Relaxed crystal structures

Sr6N3H2I (P-3m1), relaxed in r2SCAN:
{"group": "P-3m1", "cell": {"a": 3.886, "c": 20.343}, "sites": [["Sr", "2c", 0, 0, 0.2403], ["Sr", "2d", "1/3", "2/3", 0.0659], ["Sr", "2d", "1/3", "2/3", 0.6279], ["N", "1a", 0, 0, 0], ["N", "2d", "1/3", "2/3", 0.3063], ["H", "2d", "1/3", "2/3", 0.8469], ["I", "1b", 0, 0, 0.5]]}

Sr3SnH2 (Cmcm), relaxed in r2SCAN:
{"group": "Cmcm", "cell": {"a": 9.536, "b": 12.341, "c": 5.528}, "sites": [["Sr", "4c", 0, 0.1098, 0.25], ["Sr", "8g", 0.2982, 0.8855, 0.25], ["Sn", "4c", 0, 0.698, 0.25], ["H", "8e", 0.1531, 0, 0]]}

Sr2BiH (P4/mmm), relaxed in r2SCAN:
{"group": "P4/mmm", "cell": {"a": 5.305, "c": 4.474}, "sites": [["Sr", "2f", 0, 0.5, 0], ["Bi", "1d", 0.5, 0.5, 0.5], ["H", "1a", 0, 0, 0]]}

SrCaBiH (P4/nmm), relaxed in r2SCAN:
{"group": "P4/nmm", "origin": 2, "cell": {"a": 4.773, "c": 9.149}, "sites": [["Ca", "2a", 0.75, 0.25, 0], ["Sr", "2c", 0.25, 0.25, 0.6527], ["Bi", "2c", 0.25, 0.25, 0.2687], ["H", "2c", 0.25, 0.25, 0.9223]]}

SrAlSnH (P4/nmm), relaxed in r2SCAN:
{"group": "P4/nmm", "origin": 2, "cell": {"a": 4.344, "c": 9.38}, "sites": [["Sr", "2c", 0.25, 0.25, 0.1325], ["Al", "2b", 0.75, 0.25, 0.5], ["Sn", "2c", 0.25, 0.25, 0.6862], ["H", "2a", 0.75, 0.25, 0]]}

SrAlSnH (P63mc), relaxed in r2SCAN:
{"group": "P6_3mc", "cell": {"a": 4.492, "c": 10.545}, "sites": [["Sr", "2a", 0, 0, 0], ["Al", "2b", "1/3", "2/3", 0.7822], ["Sn", "2b", "1/3", "2/3", 0.231], ["H", "2b", "1/3", "2/3", 0.9432]]}
